Relaxed structures: amorphous Ta61Bi39 oxide

A learned potential made each cell by melting and quenching, and DFT then relaxed it at 0 K.

A cell of the glass, with its volume free (Bi12O68Ta20), relaxed in r2SCAN+rVV10:
100
Lattice="11.2535 0 0 0 11.2535 0 0 0 11.2535" pbc="T T T"
Ta 3.043 10.541 0.51
O 1.053 4.713 0.745
O 3.786 5.124 0.705
Bi 2.179 6.662 0.904
O 10.504 7.17 0.894
O 7.782 3.338 1.003
Bi 6.918 5.466 1.125
Bi 3.145 2.824 1.189
O 1.637 9.378 1.238
O 2.016 0.702 1.425
O 5.219 2.313 1.53
O 5.876 8.438 1.484
Ta 7.292 9.796 1.775
O 7.102 0.374 2.001
O 9.017 9.124 1.977
Bi 0.23 10.757 1.993
O 4.016 10.021 2.15
Ta 6.81 2.314 2.445
O 8.479 6.151 2.46
Ta 9.791 7.456 2.728
O 5.035 6.689 3.105
O 8.811 1.945 3.236
O 6.561 4.163 3.173
Ta 4.657 8.548 3.202
O 2.72 7.829 3.259
O 0.438 2.298 3.399
O 3.23 2.54 3.376
Bi 10.12 3.621 3.495
O 0.026 6.351 3.453
O 11.208 8.918 3.472
O 6.66 9.226 3.627
O 0.984 11.174 4.053
O 6.566 1.794 4.304
O 9.233 10.651 4.275
Ta 1.28 7.47 4.367
O 8.97 7.822 4.44
Ta 2.026 1.711 4.453
Bi 5.938 5.541 4.69
O 4.354 8.968 4.98
Ta 8.391 1.157 5.076
Ta 7.91 9.203 5.27
Ta 10.982 10.245 5.272
O 4.136 4.541 5.363
O 3.37 0.68 5.459
O 9.254 3.135 5.463
O 1.833 6.104 5.565
O 1.635 3.042 5.728
O 7.186 10.932 5.67
O 0.725 8.589 5.773
O 10.131 0.784 5.981
Bi 5.279 2.449 6.201
O 6.802 8.124 6.267
Bi 4.554 10.377 6.538
O 6.539 4.234 6.581
O 9.503 9.424 6.572
O 0.914 10.935 6.622
Ta 2.663 4.673 6.711
O 7.59 1.853 6.76
O 8.976 5.428 7.013
Ta 8.315 3.646 7.235
O 3.423 3.082 7.496
Bi 10.869 6.526 7.486
Bi 0.168 1.709 7.593
O 3.041 9.313 7.585
O 1.037 4.769 7.869
O 3.726 5.625 8.01
Bi 6.956 6.784 7.992
O 4.997 1.184 8.222
O 0.206 8.658 8.392
Ta 1.536 10.044 8.376
O 2.182 0.745 8.46
O 9.682 2.966 8.462
O 8.913 7.626 8.615
O 8.011 10.633 8.595
Ta 9.601 9.701 8.664
O 10.848 11.15 8.793
O 6.066 8.565 8.861
O 7.428 3.737 9.013
Ta 3.491 1.967 9.141
O 10.694 5.982 9.59
O 1.81 3.011 9.773
Bi 6.639 0.364 9.891
O 4.383 3.606 9.927
Ta 4.045 5.476 9.974
O 2.1 5.952 10.049
O 5.804 6.204 10.014
Ta 0.694 4.462 10.178
O 2.045 10.06 10.16
Ta 8.696 3.248 10.386
O 9.735 9.085 10.447
O 8.364 1.431 10.577
Ta 9.362 7.144 10.615
Ta 5.661 8.319 10.682
O 3.68 1.06 10.837
O 10.523 3.341 10.835
O 4.646 9.955 10.761
O 8.589 5.283 10.879
O 3.924 7.471 10.909
O 7.122 9.91 11.138
O 7.585 7.514 11.173

A cell of the glass, with its volume free (Bi13O67Ta19), relaxed in r2SCAN+rVV10:
99
Lattice="11.3807 0 0 0 11.3807 0 0 0 11.3807" pbc="T T T"
O 10.389 2.955 0.018
O 9.136 5.53 0.167
Bi 4.362 7.721 0.158
Ta 2.919 3.755 0.293
Bi 8.066 10.404 0.562
Ta 11.231 1.351 0.906
O 6.17 6.958 0.882
O 9.654 0.396 1.062
O 1.46 2.785 1.114
O 4.495 3.002 1.128
O 11.333 5.633 1.324
Ta 9.844 7.069 1.351
O 9.281 8.882 1.359
O 7.148 2.252 1.63
Ta 5.497 1.34 1.714
O 3.773 0.213 1.764
O 0.965 0.268 2.054
Bi 8.348 3.874 2.26
O 3.052 4.738 2.287
O 8.389 6.516 2.515
Ta 6.534 7.151 2.698
O 10.741 2.29 2.804
O 6.368 4.901 2.815
O 10.994 7.614 2.794
O 4.449 7.675 2.759
O 6.302 11.33 2.785
O 7.017 8.942 2.891
Bi 1.619 6.729 3.027
O 1.603 9.381 3.036
Ta 2.572 11.045 3.07
Ta 4.673 4.066 3.169
O 4.953 2.235 3.446
Bi 1.333 3.094 3.454
Bi 10.837 9.76 3.554
O 8.768 0.304 3.77
O 0.663 5.091 4.155
O 3.877 10.056 4.156
O 8.709 3.248 4.309
Ta 7.235 10.484 4.255
O 2.332 1.013 4.365
Ta 9.816 1.653 4.579
O 5.903 7.02 4.597
Ta 4.362 8.259 4.672
O 8.716 9.306 4.829
O 4.525 4.567 4.889
O 2.606 7.468 4.883
O 11.19 0.201 4.99
O 9.753 6.47 5.095
O 0.15 2.622 5.336
O 5.979 9.466 5.378
O 11.237 8.774 5.484
O 6.797 0.412 5.67
Bi 6.788 5.257 5.833
Bi 10.818 4.852 5.953
Ta 9.453 8.029 6.121
Ta 1.21 0.973 6.24
O 9.104 1.446 6.346
O 2.051 10.671 6.523
Bi 4.612 10.898 6.503
O 7.804 7.093 6.615
O 3.977 8.669 6.623
O 2.558 2.271 6.923
O 1.105 5.795 6.931
Bi 1.643 8.506 6.855
Ta 7.273 1.819 7.079
O 7.576 3.64 7.126
O 5.298 1.936 7.18
O 5.577 5.923 7.479
O 8.981 9.426 7.613
O 0.231 1.11 7.747
O 10.413 7.34 7.726
Bi 6.433 8.109 8.067
Ta 3.819 2.42 8.325
Bi 9.78 0.005 8.446
O 3.071 4.635 8.357
O 5.591 10.374 8.458
O 7.731 1.083 8.676
O 3.704 0.649 8.839
Ta 1.373 5.602 8.788
O 0.071 9.573 8.877
O 5.369 3.583 9.133
Ta 4.705 5.292 9.097
O 10.908 5.055 9.161
O 1.888 7.271 9.198
Ta 9.73 8.262 9.279
O 8.035 7.567 9.464
O 5.123 7.144 9.613
Ta 4.728 10.811 10.102
O 3.057 2.717 10.155
O 9.233 9.999 10.204
O 3.075 9.931 10.386
O 0.466 0.482 10.723
O 1.435 4.835 10.717
Bi 0.962 9.781 10.777
O 3.986 5.303 10.948
O 10.603 7.544 10.85
Ta 10.788 4.734 11.062
O 5.638 9.43 11.051
O 5.542 0.753 11.207

A cell of the glass, with its volume free (Bi12O68Ta20), relaxed in r2SCAN+rVV10:
100
Lattice="11.3842 0 0 0 11.3842 0 0 0 11.3842" pbc="T T T"
O 2.364 0.307 0.064
O 6.618 8.642 0.182
O 0.522 9.849 0.175
O 10.343 0.601 0.434
Ta 0.853 3.509 0.529
O 6.101 6.288 0.538
O 7.803 3.676 0.673
Bi 3.934 1.405 0.781
Ta 8.995 1.842 0.776
O 10.412 3.216 0.906
O 3.228 6.131 0.98
O 0.388 5.387 1.132
O 7.421 0.79 1.29
O 4.819 10.892 1.275
O 10.924 7.827 1.405
Bi 5.868 4.321 1.455
O 8.723 6.74 1.504
O 2.276 2.942 1.612
Ta 0.706 9.324 2.008
O 8.094 9.684 2.105
Bi 6.861 7.805 2.194
Ta 10.346 5.988 2.271
O 2.3 10.288 2.54
Ta 3.461 6.952 2.594
O 1.8 7.827 2.621
O 4.487 8.581 2.688
O 3.762 1.197 2.929
O 9.167 1.58 2.861
O 5.079 5.834 2.997
Ta 7.817 11.27 3.025
O 9.579 4.463 3.095
O 10.953 10.243 3.061
Ta 4.075 10.534 3.146
O 6.94 3.817 3.253
O 0.999 1.397 3.541
O 6.086 10.898 3.648
Ta 2.45 2.502 3.836
O 11.185 6.598 3.786
O 1.437 4.168 3.89
Ta 8.467 3.107 4.058
O 4.187 3.677 4.261
O 3.054 6.209 4.394
O 8.719 10.392 4.551
Bi 10.892 0.341 4.704
O 7.501 1.463 4.674
Ta 4.739 5.28 4.98
O 6.328 6.445 5.005
O 3.92 10.606 4.997
Ta 1.025 5.651 5.061
O 10.047 2.645 5.33
O 2.733 1.952 5.565
O 8.25 4.354 5.592
Bi 5.972 0.402 5.901
O 10.799 5.226 5.907
O 10.716 9.591 5.977
O 1.334 7.268 6.067
O 8.533 7.522 6.091
Ta 8.752 9.466 6.259
O 6.928 9.969 6.42
O 5.871 4.451 6.548
O 1.831 4.595 6.534
Ta 7.438 6.013 6.5
O 0.899 11.366 6.53
O 4.052 6.011 6.778
Ta 9.798 3.792 6.857
O 9.286 11.239 7.162
Bi 2.688 0.749 7.31
Bi 2.828 7.721 7.455
O 8.754 5.25 7.79
Ta 11.217 10.298 7.829
O 9.054 2.463 7.939
Bi 10.773 7.027 7.927
O 6.445 6.599 8.011
O 6.737 0.819 8.096
O 1.518 2.264 8.09
O 9.6 8.945 8.133
Ta 1.651 4.101 8.324
O 11.114 4.247 8.272
Ta 5.05 4.938 8.296
O 0.794 8.708 8.294
O 3.63 3.786 8.605
O 1.801 6.264 8.637
Ta 8.464 0.703 8.746
O 1.434 11.007 8.995
O 10.473 0.025 9.291
O 5.522 8.832 9.372
O 6.422 4.279 9.452
O 4.505 6.291 9.594
Bi 8.472 4.402 10.045
O 8.052 10.659 9.992
O 8.037 6.811 10.067
O 10.757 6.866 10.143
Ta 6.153 7.213 10.114
O 8.511 1.97 10.3
O 1.542 4.557 10.415
O 0.755 2.142 10.644
Bi 6.039 10.524 10.623
Ta 0.618 0.208 10.655
Bi 1.507 6.701 10.869
Bi 9.398 8.27 11.137

A cell of the glass, with its volume free (Bi13O67Ta19), relaxed in r2SCAN+rVV10:
99
Lattice="11.2476 0 0 0 11.2476 0 0 0 11.2476" pbc="T T T"
O 10.486 5.091 0.34
O 6.04 6.165 0.376
O 7.97 3.321 0.517
O 10.823 2.493 0.611
O 3.539 4.693 0.609
O 0.704 7.319 0.565
Ta 1.286 9.093 0.943
O 10.771 9.953 0.946
O 4.201 10.858 1.42
O 7.115 1.037 1.514
O 5.586 3.047 1.477
Ta 5.291 4.937 1.536
Bi 1.471 5.264 1.592
O 1.706 1.578 1.74
O 6.39 8.73 1.712
Ta 6.107 10.605 1.71
O 8.699 6.904 2.115
Ta 7.403 2.73 2.439
O 7.064 4.834 2.528
O 1.788 9.417 2.635
O 9.165 3.608 2.689
O 7.903 10.299 2.736
Bi 0.029 2.256 3.041
Ta 7.777 8.309 3.048
O 4.415 5.42 3.112
O 1.782 6.641 3.176
O 10.751 0.136 3.34
O 1.808 3.79 3.325
Bi 3.352 2.253 3.446
Ta 8.791 5.38 3.427
O 5.493 11.107 3.522
O 10.637 5.628 3.753
O 8.37 1.517 4.001
O 6.308 2.994 3.995
O 9.366 8.911 3.955
Ta 9.103 10.83 4.294
O 6.327 8.696 4.433
O 1.747 1.316 4.468
O 7.79 6.801 4.476
Bi 1.243 10.424 4.567
Ta 0.978 6.231 4.825
O 8.397 4.353 5.11
Bi 4.687 5.089 5.236
O 3.865 9.565 5.273
Ta 5.663 10.567 5.31
Ta 7.532 2.709 5.54
O 3.905 3.007 5.51
O 7.672 10.456 5.541
O 2.61 5.534 5.625
O 0.59 7.861 5.551
O 10.413 10.596 5.724
O 6.238 1.166 5.775
Ta 7.07 7.856 6.118
O 0.108 5.012 6.249
O 4.234 0.25 6.622
O 8.861 2.065 6.779
O 6.265 3.436 6.805
Bi 1.742 3.538 6.798
O 6.223 6.426 6.823
O 5.841 9.209 6.918
O 8.702 7.953 7.001
O 1.686 10.043 7.14
Ta 4.961 1.962 7.181
Ta 3.461 9.558 7.163
O 0.37 1.795 7.315
Bi 10.712 9.073 7.258
O 3.237 7.723 7.487
Bi 9.681 5.248 7.67
Ta 10.029 1.593 8.197
O 3.609 2.895 8.223
O 9.668 10.936 8.402
O 5.95 1.228 8.534
O 2.077 4.901 8.526
O 10.825 6.575 8.825
O 10.431 3.546 8.928
O 4.09 10.061 8.97
Bi 2.093 7.002 9.111
Bi 7.021 9.959 9.149
Bi 6.407 6.054 9.515
O 3.969 6.005 9.637
O 8.658 2.052 9.691
O 7.335 7.971 9.688
O 11.027 9.028 9.717
Ta 3.487 4.161 9.832
O 11.205 0.974 9.926
O 8.555 5.21 9.862
O 5.357 3.78 9.994
Ta 10.28 10.543 10.449
O 3.3 1.21 10.542
O 1.852 3.321 10.548
Bi 6.531 1.986 10.559
Ta 9.59 3.594 10.781
Bi 9.815 6.994 10.769
O 8.471 10.374 10.753
Ta 3.714 10.571 10.8
O 5.795 10.612 10.903
Ta 1.42 1.591 11.14
O 1.669 10.797 11.119
O 2.976 8.795 11.189

A cell of the glass, with its volume free (Bi12O68Ta20), relaxed in r2SCAN+rVV10:
100
Lattice="11.3565 0 0 0 11.3565 0 0 0 11.3565" pbc="T T T"
O 7.952 7.853 0.01
O 8.598 10.641 0.1
O 3.022 3.244 0.192
Ta 9.912 6.936 0.334
O 5.128 10.47 0.333
O 0.313 6.276 0.614
Ta 4.387 4.563 0.758
O 6.148 5.741 0.962
Ta 7.483 4.187 1.115
O 9.357 5.028 1.074
O 5.75 3.27 1.158
Bi 11.338 4.118 1.246
Bi 9.455 0.558 1.462
O 2.621 11.109 1.563
O 8.305 2.562 1.716
O 9.468 7.585 2.095
O 4.346 8.49 2.09
Ta 4.28 10.331 2.081
O 3.552 5.17 2.308
Bi 2.188 6.823 2.34
O 10.633 10.073 2.488
O 5.759 11.158 2.934
O 7.543 4.814 2.958
O 0.897 5.209 3.009
O 10.827 2.856 3.293
Bi 6.656 6.863 3.327
Ta 9.754 8.768 3.525
O 8 9.591 3.494
O 3.334 10.348 3.889
Bi 8.678 3.085 3.988
O 0 7.767 4.052
Bi 0.97 10.868 4.161
O 3.037 7.229 4.319
O 8.013 0.786 4.523
O 8.43 7.171 4.532
Ta 6.806 10.726 4.51
Bi 0.72 4.024 4.752
O 5.498 5.823 4.75
O 5.595 8.907 4.765
Ta 3.689 8.807 4.997
O 10.108 4.75 5.054
O 10.437 9.945 5.239
O 1.688 9.3 5.385
O 5.295 0.254 5.576
O 7.658 4.418 5.598
O 1.14 1.014 5.734
Ta 8.9 5.927 5.988
Ta 0.429 7.797 5.975
O 5.172 3.108 6.146
O 1.061 6.04 6.154
Ta 5.874 4.869 6.304
O 7.532 10.101 6.293
O 10.032 7.439 6.502
Bi 9.31 11.271 6.742
O 3.733 8.756 6.886
Ta 5.194 1.371 7.036
O 7.158 6.444 6.976
O 4.55 5.701 7.419
O 7.055 1.579 7.469
Ta 1.529 1.061 7.561
O 3.305 1.926 7.661
O 0.379 3.064 7.707
O 9.302 5.209 7.742
O 0.89 8.476 7.719
Bi 6.3 8.761 7.674
O 2.229 10.762 8.019
O 6.823 4.243 8.111
O 5.115 11.046 8.228
O 11.175 0.624 8.342
Bi 0.552 5.197 8.423
Ta 2.6 8.788 8.541
O 9.183 10.26 8.591
O 8.101 7.851 8.749
O 9.103 2.341 8.89
O 2.606 4.388 8.927
O 2.286 6.848 8.91
Ta 7.881 5.896 8.951
O 5.263 2.1 9.087
Ta 7.27 2.674 9.158
Ta 4.001 5.982 9.223
O 4.395 8.013 9.172
Ta 10.905 2.26 9.493
O 1.605 1.877 9.598
O 6.086 6.351 9.622
Ta 3.439 2.776 9.698
O 6.64 9.747 9.745
Ta 5.54 0.081 10.075
O 4.743 4.257 10.064
O 9.402 6.059 10.071
Ta 8.694 9.314 10.122
O 11.239 3.97 10.204
O 2.466 9.377 10.325
O 3.705 0.812 10.416
O 7.016 1.202 10.466
O 7.65 4.125 10.455
O 10.368 8.547 10.726
Bi 1.764 11.242 10.989
O 10.687 1.456 11.24
O 3.794 6.263 11.226
Bi 5.727 7.815 11.266

A cell of the glass, with its volume free (Bi13O67Ta19), relaxed in r2SCAN+rVV10:
99
Lattice="11.4165 0 0 0 11.4165 0 0 0 11.4165" pbc="T T T"
O 4.902 2.686 0.11
Ta 6.269 6.584 0.157
O 1.687 3.029 0.304
Ta 6.803 2.978 0.425
O 5.143 8.034 0.429
Bi 11.2 2.061 0.538
O 8.763 2.742 0.887
Bi 3.506 4.144 0.96
O 4.485 10.773 1.103
O 5.801 5.004 1.294
O 2.766 8.597 1.292
O 0.116 8.89 1.294
O 11.113 6.111 1.496
O 0.637 0.437 1.613
Ta 1.236 7.304 1.597
O 8.916 9.764 1.843
Ta 10.778 10.452 1.922
O 7.158 7.111 1.959
O 2.359 5.862 2.345
Ta 4.362 9.152 2.311
O 6.798 2.557 2.36
O 6.271 9.519 2.527
O 10.466 3.631 2.583
O 3.678 2.872 2.713
Ta 8.734 2.73 2.801
O 9.482 0.916 2.916
O 8.253 4.775 2.943
Ta 7.955 8.603 2.93
Ta 10.012 5.523 2.952
O 4.453 7.409 3.235
O 9.366 7.332 3.341
Bi 6.08 5.72 3.492
O 1.318 7.81 3.453
O 3.906 10.262 3.716
O 11.024 10.313 3.788
Bi 5.302 0.5 4.216
Ta 2.671 6.663 4.204
O 1.312 3.237 4.256
Ta 3.119 3.205 4.492
O 3.948 5 4.45
O 8.192 9.982 4.535
O 6.978 7.739 4.59
O 8.836 2.652 4.818
O 10.436 5.372 4.752
Bi 9.878 0.218 4.963
O 3.784 1.543 5.199
O 1.585 5.851 5.39
O 3.143 8.07 5.475
O 7.104 4.735 5.735
Ta 7.005 9.172 5.867
O 5.726 10.561 5.913
O 6.45 1.851 5.96
Bi 0.431 4.146 6.103
Bi 8.843 6.295 6.088
Ta 7.773 3.007 6.411
O 11.361 1.721 6.481
O 2.641 3.616 6.518
O 10.581 7.519 6.932
O 5.75 8.022 6.905
Ta 3.951 8.549 7.056
O 8.257 8.978 7.208
O 9.448 4.579 7.25
O 8.907 1.84 7.526
O 3.628 10.227 7.787
Bi 5.593 5.325 7.968
Bi 4.878 0.536 8.084
O 4.738 3.294 8.139
Ta 10.712 1.737 8.219
O 10.643 11.189 8.225
O 7.235 3.867 8.254
O 0.99 5.913 8.326
O 7.784 6.519 8.303
O 3.452 7.372 8.337
Ta 2.873 3.163 8.355
O 0.814 3.152 8.499
Ta 11.276 7.356 8.575
O 3.015 1.346 8.88
O 0.987 8.854 9.038
Ta 8.183 8.312 9.143
Ta 8.76 4.693 9.205
O 6.999 9.693 9.433
O 9.876 3.242 9.549
O 9.963 8.853 9.504
O 10.039 6.155 9.58
O 2.878 4.45 9.733
Ta 11.367 10.511 9.874
O 0.249 1.087 9.954
O 5.431 5.956 10.014
O 4.809 11.23 10.094
Bi 0.807 4.773 10.214
Bi 2.928 8.521 10.355
O 1.769 10.498 10.666
O 7.607 4.534 10.798
O 7.785 7.465 10.804
O 7.038 1.375 10.926
O 1.613 6.886 11.062
Bi 3.168 0.684 11.323
O 10.265 10.85 11.339
Bi 6.484 10.735 11.374
